Relaxed structures: amorphous SiO2/HfO2 with an oxide layer of 75% Pr and 25% Ta

Each slab has the added oxide between SiO2 below and HfO2 above. Learned potentials melted, quenched and relaxed it. DFT then relaxed only its middle, for up to 12 steps.

A slab (Hf24O110Pr6Si24Ta2), relaxed in r2SCAN:
166
Lattice="10.5 0 0 0 10.5 0 0 0 30" pbc="T T F"
O 3.967 4.629 5.366
O 3.258 1.998 5.602
O 1.226 3.705 5.658
O 4.621 7.228 5.699
Si 2.859 3.557 5.961
O 6.643 5.344 6.029
Si 5.016 5.669 6.113
O 9.648 1.973 6.43
O 9.304 4.615 6.409
O 6.356 9.007 6.364
O 3.869 9.921 6.418
O 8.404 7.239 6.467
Si 10.417 3.417 6.64
Si 4.815 8.59 6.633
O 8.76 9.915 6.591
Si 3.644 0.997 6.848
Si 8.084 5.656 6.794
Si 7.81 8.662 6.996
Si 8.967 0.831 7.379
O 5.014 1.647 7.437
O 2.965 3.715 7.573
O 4.716 5.544 7.691
O 7.546 1.38 7.937
O 2.458 1.23 7.991
O 0.539 3.223 8.159
O 4.599 8.04 8.163
O 2.336 6.853 8.347
O 8.011 5.58 8.423
Si 2.073 2.758 8.525
Si 6.07 1.26 8.584
Si 3.93 6.607 8.589
O 7.625 8.585 8.629
O 9.85 0.458 8.673
O 5.637 10.237 8.952
O 10.43 6.488 9.147
O 0.984 8.976 9.238
Si 1.217 7.416 9.442
Si 9 5.945 9.685
O 5.848 2.229 9.836
Si 6.713 9.27 9.775
O 2.567 3.101 10.025
O 3.975 5.605 9.963
Si 9.185 0.556 10.225
Pr 1.896 0.176 10.258
O 8.68 2.078 10.312
O 9.364 4.547 10.38
O 7.84 10.18 10.512
Si 3.467 4.316 10.812
O 8.318 6.894 10.798
O 5.795 8.386 10.758
O 1.802 7.077 10.938
O 10.367 0.314 11.266
Si 8.732 3.38 11.255
O 3.41 9.507 11.254
Si 5.961 2.631 11.402
O 4.572 3.466 11.656
O 7.176 3.647 11.664
Si 4.603 8.635 11.864
O 2.615 4.91 12.068
O 10.202 8.189 12.143
O 6.021 1.334 12.343
Si 2.49 6.557 12.289
Si 8.871 7.322 12.31
O 4 7.204 12.394
O 9.645 3.114 12.507
O 1.612 1.916 12.848
O 7.696 8.243 13.008
O 5.196 9.401 13.137
O 9.136 6.043 13.246
Si 0.248 2.535 13.512
Pr 0.51 9.793 13.456
Si 5.738 0.348 13.627
O 1.878 6.692 13.777
O 10.048 1.314 14.32
Pr 3.061 3.293 14.263
O 7.11 10.43 14.399
O 4.57 1.063 14.476
O 0.655 3.796 14.482
Si 7.832 8.943 14.48
O 2.606 9.462 14.564
O 9.397 8.963 14.883
Pr 10.378 5.969 15.058
O 6.988 7.996 15.546
O 4.898 3.467 15.642
Pr 3.235 7.479 15.653
Hf 3.228 0.292 15.843
O 2.167 1.929 15.849
O 8.425 5.686 16.33
O 5.053 6.165 16.384
Pr 10.344 1.153 16.588
O 2.54 4.728 16.671
Ta 6.913 6.561 16.777
O 1.366 7.464 16.826
O 1.544 10.127 16.945
O 4.453 9.713 17.02
Hf 4.523 4.287 17.236
O 8.616 10.419 17.293
O 6.411 4.839 18.024
O 7.138 7.642 18.335
O 0.096 2.661 18.39
O 3.471 2.743 18.412
Hf 1.687 4.012 18.361
Hf 1.421 8.792 18.362
O 3.39 7.899 18.647
O 10.048 7.952 18.696
O 6.763 2.277 18.852
Hf 8.704 9.527 18.928
Hf 4.623 9.542 18.992
O 3.109 5.066 19.329
O 0.438 5.246 19.262
O 6.663 9.968 19.273
O 0.115 10.466 19.262
O 2.876 10.495 19.343
Hf 6.811 4.154 19.854
Hf 10.187 1.734 20.141
Hf 3.42 1.776 20.157
O 8.196 5.656 20.166
Hf 10.11 6.673 20.218
Ta 6.753 1.183 20.317
Hf 3.458 6.689 20.261
Hf 6.809 7.18 20.282
O 5.462 5.679 20.357
O 4.953 0.466 20.549
O 8.544 0.453 20.48
O 1.568 2.611 20.637
O 1.547 7.658 20.576
O 8.416 2.937 20.723
O 5.001 8.184 20.67
O 5.253 2.931 20.76
O 8.536 8.168 20.781
O 3.308 1.665 22.373
O 6.805 1.667 22.372
O 10.304 1.665 22.369
O 3.308 6.916 22.372
O 6.801 6.916 22.374
O 10.306 6.915 22.369
O 3.309 4.192 22.564
O 6.803 4.193 22.566
O 10.308 4.19 22.564
O 3.309 9.442 22.565
O 6.804 9.444 22.563
O 10.306 9.442 22.564
Hf 1.558 3.077 22.852
Hf 5.056 3.075 22.856
Hf 8.555 3.077 22.853
Hf 1.556 8.328 22.851
Hf 5.056 8.325 22.854
Hf 8.555 8.328 22.853
Hf 3.309 0.411 23.956
Hf 6.807 0.413 23.956
Hf 10.307 0.415 23.953
Hf 3.308 5.662 23.955
Hf 6.805 5.661 23.957
Hf 10.307 5.662 23.952
O 1.552 1.708 24.326
O 5.06 1.706 24.332
O 8.558 1.707 24.328
O 1.553 6.956 24.322
O 5.056 6.955 24.33
O 8.558 6.953 24.323
O 1.559 4.514 24.379
O 5.054 4.512 24.387
O 8.556 4.512 24.379
O 1.559 9.767 24.377
O 5.057 9.763 24.383
O 8.555 9.764 24.379

A slab (Hf24O110Pr6Si24Ta2), relaxed in r2SCAN:
166
Lattice="10.5 0 0 0 10.5 0 0 0 30" pbc="T T F"
O 2.502 4.258 5.313
O 5.231 5.897 5.535
O 10.445 3.09 5.731
Si 3.899 4.96 5.962
O 7.493 2.953 6.156
O 7.966 6.501 6.191
Si 1.437 3.488 6.326
O 4.702 3.563 6.29
Si 9.06 3.06 6.671
Si 6.396 6.218 6.679
O 0.376 6.528 6.704
O 3.147 6.063 6.935
O 2.119 2.193 6.99
Si 6.14 3.351 7.039
Si 9.309 6.097 7.074
O 9.16 4.525 7.316
O 5.918 7.503 7.534
O 6.425 4.864 7.616
Si 1.668 5.991 7.625
O 9.197 1.808 7.705
O 1.319 4.409 7.685
O 5.834 2.175 8.108
O 5.696 10.062 8.273
O 3.481 0.656 8.354
Si 2.323 1.757 8.542
O 9.209 6.753 8.523
Si 6.169 8.598 8.694
Si 5.029 0.92 8.773
O 7.749 8.847 8.885
O 0.892 1.212 9.064
O 1.892 6.64 9.105
Si 9.854 1.72 9.187
Si 8.672 7.765 9.644
O 2.947 2.661 9.752
O 9.755 3.187 9.899
O 5.448 8.048 10.027
O 9.102 0.633 10.163
O 5.083 1.13 10.359
O 9.711 8.555 10.59
Si 1.801 6.24 10.679
O 0.359 5.531 10.78
O 5.512 5.5 10.824
O 7.728 6.974 10.758
Si 3.845 1.984 10.957
Si 6.104 6.969 11.031
Si 10.092 4.134 11.188
O 2.973 5.258 11.164
Si 9.569 10.059 11.323
O 0.616 10.467 11.591
O 1.849 7.528 11.677
O 4.487 3.173 11.78
Si 4.389 4.788 11.799
O 3.048 0.937 11.88
O 0.753 3.291 12.019
O 8.905 4.694 12.078
O 5.932 7.544 12.53
Si 1.771 0.301 12.614
O 8.777 9.879 12.708
Pr 8.97 6.74 13.11
O 4.73 5.11 13.291
Si 1.989 7.854 13.279
O 2.22 9.485 13.443
Si 0.566 2.796 13.539
O 1.355 1.383 13.752
O 9.478 2.691 13.788
O 3.388 7.242 13.852
Si 5.021 7.611 13.891
O 0.651 7.369 14.051
O 5.057 9.051 14.573
O 1.176 3.844 14.653
O 6.016 1.315 14.752
Pr 5.775 3.753 14.905
O 8.185 5.167 14.87
O 5.716 6.592 14.948
Pr 8.09 0.152 15.018
O 8.346 7.812 15.149
O 3.627 2.959 15.309
Pr 4.023 0.459 15.387
Ta 9.109 3.535 15.559
O 10.004 1.624 15.929
Si 2.309 3.69 15.883
O 7.62 2.724 16.137
Ta 7.263 6.744 16.333
O 1.781 0.224 16.739
O 2.572 5.051 16.712
Pr 4.059 6.983 16.72
Pr 0.079 7.704 16.66
O 6.063 5.124 16.949
O 2.297 8.312 16.885
O 9.28 9.646 16.913
Si 0.708 1.397 16.967
O 1.657 2.713 16.983
O 9.91 4.392 16.953
O 6.216 8.043 17.088
O 4.397 0.151 17.691
O 8.474 6.422 17.784
O 0.065 1.165 18.444
Hf 2.518 9.717 18.421
O 0.719 6.179 18.585
O 7.503 0.756 18.66
O 4.062 3.352 18.742
O 4.067 5.889 18.786
O 4.157 8.5 18.797
O 0.56 8.9 18.81
O 7.626 3.702 18.869
Hf 5.737 4.555 18.912
Hf 9.433 4.758 18.927
Hf 5.881 9.853 18.937
Hf 9.227 10.037 18.943
Hf 2.309 4.748 19.013
O 7.627 8.773 19.003
O 0.604 3.653 19.103
O 2.377 0.889 19.802
O 6.128 6.114 20.126
Hf 7.594 2.105 20.229
O 5.597 0.821 20.284
Hf 0.536 2.06 20.293
Hf 3.999 2.058 20.293
Hf 0.652 7.412 20.274
O 9.325 6.17 20.378
Hf 4.091 7.254 20.355
Hf 7.69 7.374 20.376
O 9.314 0.899 20.539
O 2.32 6.08 20.55
O 5.813 3.357 20.715
O 9.298 3.394 20.734
O 2.402 8.613 20.68
O 2.388 3.359 20.776
O 5.798 8.62 20.762
O 9.421 8.68 20.771
O 0.595 2.24 22.408
O 4.092 2.24 22.408
O 7.594 2.242 22.407
O 0.596 7.49 22.41
O 4.093 7.49 22.411
O 7.597 7.491 22.41
O 0.6 4.767 22.605
O 4.099 4.766 22.604
O 7.6 4.769 22.602
O 0.599 10.016 22.604
O 4.098 10.016 22.604
O 7.599 10.017 22.601
Hf 2.349 3.652 22.894
Hf 5.849 3.653 22.892
Hf 9.349 3.654 22.892
Hf 2.348 8.902 22.895
Hf 5.848 8.904 22.893
Hf 9.348 8.903 22.894
Hf 0.599 0.989 23.992
Hf 4.099 0.989 23.992
Hf 7.599 0.989 23.99
Hf 0.601 6.238 23.994
Hf 4.101 6.237 23.994
Hf 7.6 6.238 23.993
O 2.345 2.282 24.367
O 5.846 2.283 24.363
O 9.346 2.283 24.363
O 2.352 5.09 24.419
O 5.851 5.091 24.418
O 9.35 5.091 24.417
O 2.346 7.532 24.369
O 5.846 7.532 24.366
O 9.348 7.533 24.367
O 2.349 10.34 24.418
O 5.85 10.341 24.417
O 9.349 10.341 24.417

A slab (Hf24O110Pr6Si24Ta2), relaxed in r2SCAN:
166
Lattice="10.5 0 0 0 10.5 0 0 0 29" pbc="T T F"
O 4.016 4.548 5.014
O 1.372 5.433 5.133
O 9.2 5.596 5.085
O 5.059 8.904 5.094
O 6.581 5.103 5.219
O 3.246 7.139 5.193
O 7.426 7.683 5.259
O 7.062 10.428 5.331
O 5.934 2.507 5.377
O 8.515 2.015 5.48
O 2.529 9.743 5.472
Si 2.9 5.617 5.601
O 0.161 3.307 5.653
Si 5.436 4.038 5.685
Si 7.759 6.128 5.668
O 0.315 0.647 5.783
Si 0.003 4.905 5.806
Si 3.629 8.592 5.765
Si 6.535 8.962 5.76
Si 7.073 1.446 5.911
Si 9.963 1.967 6.183
Si 1.467 10.311 6.556
O 2.956 5.472 7.226
O 5.168 4.098 7.3
O 7.894 6.068 7.279
O 0.84 8.974 7.275
O 10.377 5.223 7.405
O 3.792 8.636 7.401
O 6.391 8.9 7.399
O 7.075 1.338 7.529
O 2.117 0.875 7.63
O 9.82 1.981 7.803
O 5.305 6.587 7.76
Si 4.356 5.309 8.024
O 4.625 1.343 8.109
Si 5.158 8.145 8.142
Si 9.157 5.873 8.258
Si 6.073 1.775 8.732
Si 3.152 1.28 8.811
O 9.793 7.323 8.786
Si 0.282 8.635 8.772
O 6.534 3.312 9.084
O 10.099 10.04 9.113
Si 9.854 1.139 9.207
O 8.684 4.874 9.445
O 2.958 2.72 9.519
O 3.915 5.154 9.547
O 5.137 8.251 9.744
O 8.352 1.04 9.775
O 1.474 8.496 9.913
O 3.048 0.143 9.959
Si 7.393 4.172 10.138
O 6.009 1.163 10.281
O 0.26 1.893 10.259
Si 3.113 4.039 10.448
O 6.437 5.273 10.841
Si 2.3 9.543 10.853
Si 7.448 1.422 11.021
O 1.783 4.528 11.135
O 7.802 3.038 11.253
Si 4.95 8.106 11.329
O 4.242 3.891 11.654
O 3.499 8.767 11.713
Pr 10.413 3.472 11.816
Si 5.282 5.083 11.97
O 6.267 8.735 12.034
O 1.414 10.217 12.039
O 8.983 5.166 12.126
O 4.652 6.624 12.053
O 7.778 0.779 12.424
O 5.927 4.729 13.406
O 1.047 8.142 13.645
Si 6.712 8.56 13.618
Si 1.216 9.766 13.596
Hf 7.942 5.267 13.68
O 7.544 7.18 13.725
O 9.378 2.729 13.918
O 10.453 0.046 14.303
Hf 8.312 1.025 14.331
Pr 3.251 7.529 14.255
O 5.29 8.653 14.364
O 7.768 9.52 14.427
O 2.546 10.008 14.54
O 9.69 5.484 14.843
O 6.424 1.497 14.883
O 3.365 5.093 14.946
Pr 9.639 7.906 15.158
O 7.516 4.112 15.413
Pr 5.294 3.447 15.587
Hf 9.438 3.696 15.737
O 1.008 3.315 15.831
Pr 5.094 10.452 15.973
O 3.643 1.68 16.12
Ta 2.051 4.837 16.205
Pr 1.449 0.781 16.314
O 8.856 1.688 16.376
O 1.308 6.52 16.461
O 4.034 7.673 16.518
O 0.608 9.061 16.638
O 8.058 7.31 16.69
O 2.934 4.361 17.739
O 6.267 1.08 17.803
O 9.352 3.844 17.819
O 6.306 3.771 17.863
Hf 7.794 2.341 18.05
O 5.981 9.073 18.033
O 2.862 9.405 18.035
Hf 1.086 7.933 18.176
Ta 4.343 7.914 18.306
Hf 7.642 7.69 18.474
O 9.598 8.495 18.588
O 5.684 6.589 18.743
O 0.875 0.739 18.917
O 0.56 6.066 19.03
O 2.913 6.875 19.057
O 8.217 0.954 19.437
Hf 6.218 4.795 19.538
O 8.05 6.028 19.507
Hf 6.092 0.01 19.555
Hf 9.657 4.773 19.56
Hf 2.489 4.959 19.628
Hf 2.683 0.022 19.707
O 4.348 1.036 19.717
Hf 9.748 10.158 19.663
O 7.848 3.543 20.043
O 0.927 3.747 20.119
O 4.343 4.165 20.089
O 1.06 8.98 20.116
O 4.408 9.006 20.087
O 7.727 9.076 20.126
O 2.643 4.941 21.74
O 6.145 4.943 21.739
O 9.643 4.941 21.738
O 6.145 10.193 21.749
O 2.642 10.194 21.752
O 9.642 10.193 21.754
O 2.643 2.413 21.939
O 6.141 2.414 21.94
O 9.642 2.414 21.94
O 2.643 7.667 21.944
O 6.142 7.666 21.943
O 9.643 7.666 21.944
Hf 0.893 3.528 22.221
Hf 4.392 3.527 22.223
Hf 7.891 3.528 22.221
Hf 0.893 8.781 22.236
Hf 4.394 8.779 22.234
Hf 7.893 8.78 22.235
Hf 2.642 0.944 23.334
Hf 6.142 0.942 23.333
Hf 9.641 0.946 23.335
Hf 2.642 6.189 23.326
Hf 6.142 6.189 23.326
Hf 9.642 6.188 23.326
O 0.892 4.893 23.696
O 4.394 4.893 23.696
O 7.895 4.894 23.696
O 0.894 10.147 23.711
O 4.397 10.145 23.708
O 7.891 10.147 23.71
O 0.893 2.089 23.75
O 4.391 2.087 23.754
O 7.89 2.089 23.752
O 0.893 7.333 23.755
O 4.391 7.333 23.756
O 7.89 7.334 23.754

A slab (Hf24O110Pr6Si24Ta2), relaxed in r2SCAN:
166
Lattice="10.5 0 0 0 10.5 0 0 0 30" pbc="T T F"
O 6.726 3.791 5.327
O 4.233 2.712 5.397
O 1.91 1.123 5.786
O 9.252 4.657 5.823
Si 5.255 3.833 6.012
O 4.84 5.424 5.991
O 0.233 6.815 6.14
O 0.331 9.541 6.162
Si 3.357 1.663 6.313
Si 7.985 3.82 6.355
O 4.16 0.255 6.541
O 8.543 8.26 6.615
O 8.288 2.269 6.673
Si 10.364 5.351 6.778
Si 10.164 8.204 6.775
Si 1.011 0.326 6.888
O 1.026 4.237 6.921
O 6.202 9.382 7.015
O 4.175 7.852 7.147
Si 4.406 6.244 7.356
Si 4.647 9.438 7.394
O 10.489 1.35 7.593
O 2.946 2.609 7.594
O 5.408 3.419 7.609
O 7.623 4.59 7.745
O 3.037 5.492 7.747
Si 7.622 9.087 7.668
Si 8.918 1.454 7.911
Si 2.288 4.052 7.922
O 8.337 10.475 8.005
O 1.908 10.267 8.112
O 9.9 5.67 8.31
O 10.433 8.205 8.389
Si 6.268 4.406 8.598
O 5.475 5.844 8.565
O 4.267 9.809 8.935
O 7.386 8.302 9.054
O 8.599 2.178 9.309
Si 10.288 6.881 9.316
O 2.051 4.021 9.529
Si 2.764 9.979 9.488
O 1.191 6.52 9.934
O 6.543 3.751 10.033
O 2.478 0.769 10.418
Si 7.618 2.626 10.507
O 9.229 7.201 10.487
O 2.698 8.654 10.459
Si 1.927 5.244 10.573
Si 7.851 8.062 10.603
O 6.867 1.344 11.13
O 3.278 6.013 11.078
O 8.012 9.482 11.351
O 6.853 7.165 11.5
O 0.32 1.877 11.594
O 8.588 3.248 11.648
Si 3.145 7.559 11.586
Si 1.712 1.098 11.794
O 1.062 4.725 11.799
Si 7.425 0.235 12.217
O 4.531 7.86 12.385
Si 9.537 2.252 12.524
O 1.336 10.199 12.495
O 2.7 1.952 12.749
Si 5.924 7.059 12.826
O 1.974 7.649 12.758
O 8.748 0.91 12.934
O 5.659 5.432 13.034
O 6.334 10.417 13.313
Si 1.637 9.036 13.542
Hf 0.343 4.837 13.576
O 9.671 6.509 13.655
O 9.992 3.093 13.83
Si 2.764 2.623 14.215
O 2.098 4.096 14.323
O 6.377 7.637 14.251
O 7.168 3.043 14.35
Ta 5.753 4.133 14.4
O 4.347 2.872 14.537
O 0.271 8.903 14.458
O 2.789 9.452 14.592
Pr 5.114 9.528 14.981
Ta 10.133 7.23 15.311
O 2.016 1.778 15.373
O 0.465 5.563 15.54
O 6.04 4.94 16.022
O 8.594 7.38 16.35
Pr 1.249 10.27 16.377
Pr 7.723 2.056 16.46
O 4.739 7.596 16.471
O 1.21 7.782 16.581
O 5.657 0.601 16.739
Pr 1.235 3.695 16.729
O 9.539 0.701 16.882
O 9.241 3.72 17.014
Hf 6.529 6.755 17.016
O 2.981 5.273 17.31
Hf 2.999 7.259 17.375
O 3.235 2.565 17.818
O 3.242 9.795 17.814
Hf 4.394 0.962 18.263
O 6.737 8.3 18.289
O 5.676 2.786 18.461
O 7.902 5.805 18.472
O 5.366 5.873 18.527
O 0.459 9.652 18.525
O 0.18 5.647 18.613
O 0.454 2.505 18.682
Hf 4.182 4.223 18.667
Pr 9.336 7.818 18.783
Hf 9.718 0.736 18.929
Hf 9.234 4.201 18.933
O 8.244 2.197 19.027
O 2.639 7.198 19.326
O 8.413 9.959 19.637
O 3.034 1.065 20.026
O 2.656 4.242 20.003
O 5.721 0.584 20.131
Hf 6.66 9.122 20.149
Pr 2.078 9.397 20.128
Hf 6.646 2.586 20.213
Hf 1.329 5.871 20.227
Hf 6.641 5.982 20.206
Hf 1.635 2.442 20.299
O 7.813 4.245 20.454
O 5.273 4.15 20.633
O 7.898 7.516 20.583
O 0.303 0.808 20.703
O 0.118 4.14 20.719
O 0.309 7.58 20.686
O 5.315 7.651 20.732
O 1.304 2.407 22.347
O 6.554 2.41 22.346
O 1.302 5.897 22.348
O 6.553 5.9 22.348
O 1.3 9.398 22.344
O 6.55 9.403 22.343
O 4.027 2.4 22.547
O 9.275 2.401 22.541
O 4.024 5.898 22.547
O 9.274 5.9 22.544
O 4.022 9.396 22.541
O 9.273 9.401 22.535
Hf 5.136 0.648 22.828
Hf 10.388 0.651 22.826
Hf 5.141 4.15 22.834
Hf 10.391 4.151 22.831
Hf 5.136 7.648 22.83
Hf 10.387 7.65 22.827
Hf 2.552 2.397 23.934
Hf 7.802 2.399 23.93
Hf 2.551 5.895 23.936
Hf 7.802 5.9 23.933
Hf 2.549 9.394 23.931
Hf 7.801 9.4 23.926
O 1.254 0.651 24.3
O 6.505 0.653 24.3
O 1.257 4.15 24.308
O 6.508 4.153 24.31
O 1.254 7.647 24.303
O 6.506 7.654 24.301
O 3.694 0.642 24.354
O 8.946 0.648 24.351
O 3.7 4.146 24.36
O 8.95 4.148 24.354
O 3.695 7.647 24.358
O 8.947 7.653 24.352

A slab (Hf24O110Pr6Si24Ta2), relaxed in r2SCAN:
166
Lattice="10.5 0 0 0 10.5 0 0 0 30" pbc="T T F"
O 2.177 1.953 5.14
O 4.917 3.121 5.402
O 10.025 1.533 5.558
O 7.594 2.522 5.654
O 1.139 9.95 5.66
O 7.888 10.375 5.787
Si 1.027 1.058 5.918
Si 3.613 2.255 5.912
O 4.228 0.771 6.086
Si 8.544 1.323 6.202
Si 6.32 3.353 6.239
O 6.665 4.953 6.246
O 7.317 7.693 6.184
O 0.892 7.412 6.398
O 9.104 5.886 6.519
O 3.289 8.769 6.537
O 0.946 4.78 6.74
Si 1.653 8.799 6.707
Si 7.544 6.204 6.826
Si 7.343 9.203 6.787
Si 0.102 6.146 7.048
Si 4.272 9.977 7.056
O 3.107 3.1 7.213
O 5.803 9.532 7.178
O 1.308 1.248 7.523
O 6.145 2.661 7.717
Si 2.081 4.221 7.748
O 8.712 1.345 7.847
O 3.034 5.487 8.103
O 8.376 9.32 8.067
O 1.35 9.315 8.248
O 3.615 0.023 8.441
O 7.179 6.339 8.405
Si 2.012 0.276 8.635
O 10.498 6.438 8.628
O 5.243 4.585 8.922
Si 8.544 0.18 8.971
Si 5.824 3.131 9.225
O 1.552 3.821 9.252
Si 4.094 5.615 9.276
O 4.798 7.056 9.374
Si 6.393 6.937 9.695
O 7.184 0.461 9.799
O 1.659 0.954 10.031
O 4.678 2.287 10.022
O 7.15 3.374 10.121
Si 10.202 6.287 10.194
O 6.805 8.404 10.184
O 9.61 10.3 10.157
O 9.073 5.161 10.379
Si 1.945 4.497 10.699
O 3.454 5.14 10.687
O 9.789 7.729 10.748
Si 6.493 9.869 10.8
O 4.96 10.334 10.835
O 6.604 5.865 10.915
Si 7.715 4.618 11.021
O 0.995 5.76 10.984
Si 4.547 1.322 11.333
Si 10.024 9.204 11.327
Si 1.609 0.592 11.602
O 1.094 9.553 11.696
O 2.011 3.432 11.875
O 3.134 0.847 12.079
O 6.945 9.91 12.322
O 5.236 2.067 12.575
O 7.699 4.236 12.555
O 0.697 1.407 12.665
O 9.316 9.288 12.77
Si 1.178 2.939 13.219
Pr 5.466 4.428 13.191
O 10.46 3.876 13.511
O 7.891 6.96 13.598
Ta 7.575 8.714 13.744
O 0.9 7.445 14.328
O 5.671 8.634 14.305
O 2.235 2.749 14.411
O 4.426 6.117 14.366
Pr 4.165 0.996 14.503
Pr 8.877 4.951 14.694
Pr 0.285 9.562 14.759
O 6.556 4.574 15.104
Si 4.875 7.463 15.15
O 8.342 9.301 15.339
O 2.217 0.276 15.526
O 3.494 8.134 15.722
O 4.625 2.845 15.783
Hf 1.638 6.855 16.01
O 9.231 3.126 16.188
O 5.826 6.978 16.376
O 5.038 0.123 16.479
Hf 5.113 4.866 16.531
O 10.46 5.794 16.481
O 3.076 5.439 16.705
O 1.148 8.638 16.686
Pr 1.832 2.627 16.808
Hf 2.931 9.599 17.106
O 7.204 1.2 17.473
Pr 6.845 9.261 17.453
O 10.341 1.28 17.703
Hf 5.191 1.91 17.66
O 6.435 3.715 17.725
Ta 8.718 2.319 17.773
O 3.201 1.025 17.887
O 3.891 3.517 18.057
O 4.377 8.866 18.436
Hf 10.293 5.56 18.475
O 1.604 6.766 18.521
O 1.236 4.144 18.581
O 8.379 6.634 18.575
O 8.85 4.106 18.684
O 5.127 5.858 18.684
O 8.903 9.48 18.77
Hf 3.016 5.105 18.851
O 1.714 9.681 18.969
Hf 7.05 5.048 19.144
Hf 10.324 0.285 19.612
O 4.989 1.585 19.706
O 8.814 1.775 19.73
O 6.671 8.802 19.849
Hf 3.25 0.403 19.866
O 1.573 1.544 20.017
Hf 4.981 7.744 20.085
Hf 8.561 7.973 20.154
Hf 1.603 7.959 20.25
O 10.318 6.37 20.395
O 3.246 6.405 20.453
O 6.808 6.457 20.57
O 10.385 8.967 20.695
O 3.389 9.009 20.784
O 6.855 3.889 20.889
O 3.286 3.831 21.049
O 10.348 3.697 21.348
O 10.218 1.12 21.605
O 3.42 1.343 21.679
O 6.825 1.453 21.705
Hf 5.134 2.608 21.68
Hf 8.61 2.586 21.699
Hf 1.569 2.724 21.754
O 1.563 7.143 22.192
O 5.064 7.142 22.186
O 8.577 7.139 22.19
Hf 3.334 5.608 22.388
Hf 6.839 5.606 22.388
Hf 10.334 5.605 22.39
O 1.583 4.62 22.887
O 5.084 4.622 22.885
O 8.583 4.616 22.895
O 1.567 9.713 22.868
O 5.073 9.715 22.856
O 8.568 9.709 22.871
Hf 3.315 0.314 23.405
Hf 6.816 0.314 23.417
Hf 10.313 0.312 23.415
O 1.573 1.65 23.57
O 5.072 1.649 23.573
O 8.574 1.646 23.588
Hf 1.57 8.045 23.997
Hf 8.573 8.042 23.998
Hf 5.071 8.05 23.992
O 3.324 6.795 24.129
O 6.824 6.797 24.126
O 10.324 6.791 24.135
O 3.326 9.236 24.708
O 6.813 9.235 24.717
O 10.319 9.232 24.717
